Relaxed structures from a DFT study of CFCOH adsorbed on Cu(111)

They can include metastable forms and reference structures, such as a clean host or a free molecule. Learned potentials proposed many of the starting structures, and made any amorphous part.

A slab (C2Cu64FHO), relaxed in rev-vdW-DF2 with the first 32 atoms held:
69
Lattice="10.2041 0 0 -5.102 8.837 0 0 0 22.5" pbc="T T F"
Cu 1.276 0.736 6
Cu 3.826 0.736 6
Cu 6.378 0.736 6
Cu 8.929 0.736 6
Cu 0 2.946 6
Cu 2.551 2.946 6
Cu 5.102 2.946 6
Cu 7.653 2.946 6
Cu -1.276 5.155 6
Cu 1.275 5.155 6
Cu 3.826 5.155 6
Cu 6.378 5.155 6
Cu -2.551 7.364 6
Cu 0 7.364 6
Cu 2.551 7.364 6
Cu 5.102 7.364 6
Cu 0 0 8.083
Cu 2.551 0 8.083
Cu 5.102 0 8.083
Cu 7.653 0 8.083
Cu -1.276 2.209 8.083
Cu 1.275 2.209 8.083
Cu 3.826 2.209 8.083
Cu 6.378 2.209 8.083
Cu -2.551 4.418 8.083
Cu 0 4.418 8.083
Cu 2.551 4.418 8.083
Cu 5.102 4.418 8.083
Cu -3.827 6.628 8.083
Cu -1.276 6.628 8.083
Cu 1.276 6.628 8.083
Cu 3.826 6.628 8.083
Cu 5.081 1.498 10.143
Cu 6.338 3.699 10.139
Cu -2.594 5.903 10.127
Cu -0.026 5.916 10.149
Cu 2.523 5.909 10.144
Cu 5.063 5.909 10.135
Cu -1.301 8.117 10.149
Cu 0 1.502 10.165
Cu 2.519 1.481 10.152
Cu 7.66 1.49 10.166
Cu -1.292 3.701 10.163
Cu 1.233 3.697 10.164
Cu 3.757 3.685 10.183
Cu -3.855 8.126 10.162
Cu 1.258 8.127 10.152
Cu 3.805 8.142 10.172
Cu 3.849 0.739 12.19
Cu 6.378 0.771 12.202
Cu 5.043 2.965 12.204
Cu 7.571 3 12.197
Cu -1.336 5.231 12.195
Cu 1.248 5.232 12.194
Cu 3.775 5.169 12.203
Cu 6.321 5.175 12.208
Cu -2.554 7.343 12.194
Cu 5.067 7.343 12.196
Cu -0.009 7.399 12.222
Cu 2.536 7.41 12.205
Cu 1.343 0.626 12.279
Cu 8.979 0.798 12.288
Cu 2.447 2.94 12.275
Cu -0.121 3.118 12.296
C 1.199 2.175 13.672
C -0.043 1.526 13.754
F 1.756 2.467 14.926
O -0.578 1.231 14.969
H 0.048 1.535 15.664

A slab (C2Cu64FHO), relaxed in rev-vdW-DF2 with the first 32 atoms held:
69
Lattice="10.2041 0 0 -5.102 8.837 0 0 0 22.5" pbc="T T F"
Cu 1.276 0.736 6
Cu 3.826 0.736 6
Cu 6.378 0.736 6
Cu 8.929 0.736 6
Cu 0 2.946 6
Cu 2.551 2.946 6
Cu 5.102 2.946 6
Cu 7.653 2.946 6
Cu -1.276 5.155 6
Cu 1.275 5.155 6
Cu 3.826 5.155 6
Cu 6.378 5.155 6
Cu -2.551 7.364 6
Cu 0 7.364 6
Cu 2.551 7.364 6
Cu 5.102 7.364 6
Cu 0 0 8.083
Cu 2.551 0 8.083
Cu 5.102 0 8.083
Cu 7.653 0 8.083
Cu -1.276 2.209 8.083
Cu 1.275 2.209 8.083
Cu 3.826 2.209 8.083
Cu 6.378 2.209 8.083
Cu -2.551 4.418 8.083
Cu 0 4.418 8.083
Cu 2.551 4.418 8.083
Cu 5.102 4.418 8.083
Cu -3.827 6.628 8.083
Cu -1.276 6.628 8.083
Cu 1.276 6.628 8.083
Cu 3.826 6.628 8.083
Cu 5.067 1.498 10.135
Cu 7.618 1.498 10.139
Cu -1.308 3.689 10.143
Cu 3.797 3.698 10.144
Cu -0.027 5.906 10.149
Cu 2.517 5.901 10.149
Cu 1.243 8.133 10.127
Cu -0.012 1.458 10.165
Cu 2.503 1.471 10.172
Cu 1.243 3.684 10.152
Cu 6.34 3.741 10.183
Cu -2.574 5.916 10.152
Cu 5.067 5.921 10.164
Cu -3.853 8.086 10.165
Cu -1.313 8.113 10.162
Cu 3.801 8.106 10.162
Cu 3.826 0.778 12.197
Cu 6.331 0.776 12.208
Cu 8.84 0.78 12.197
Cu -0.03 2.929 12.202
Cu 2.504 2.936 12.205
Cu 5.064 2.983 12.204
Cu 7.606 2.987 12.204
Cu -1.268 5.134 12.19
Cu 1.24 5.146 12.222
Cu 3.745 5.139 12.194
Cu 0.015 7.378 12.195
Cu 2.453 7.379 12.194
Cu 1.245 0.663 12.287
Cu 6.33 5.248 12.275
Cu -2.423 7.363 12.28
Cu 4.89 7.383 12.292
C -3.834 6.714 13.672
C -3.914 8.112 13.753
F 6.397 6.085 14.926
O -3.947 8.724 14.967
H -3.893 8.031 15.663
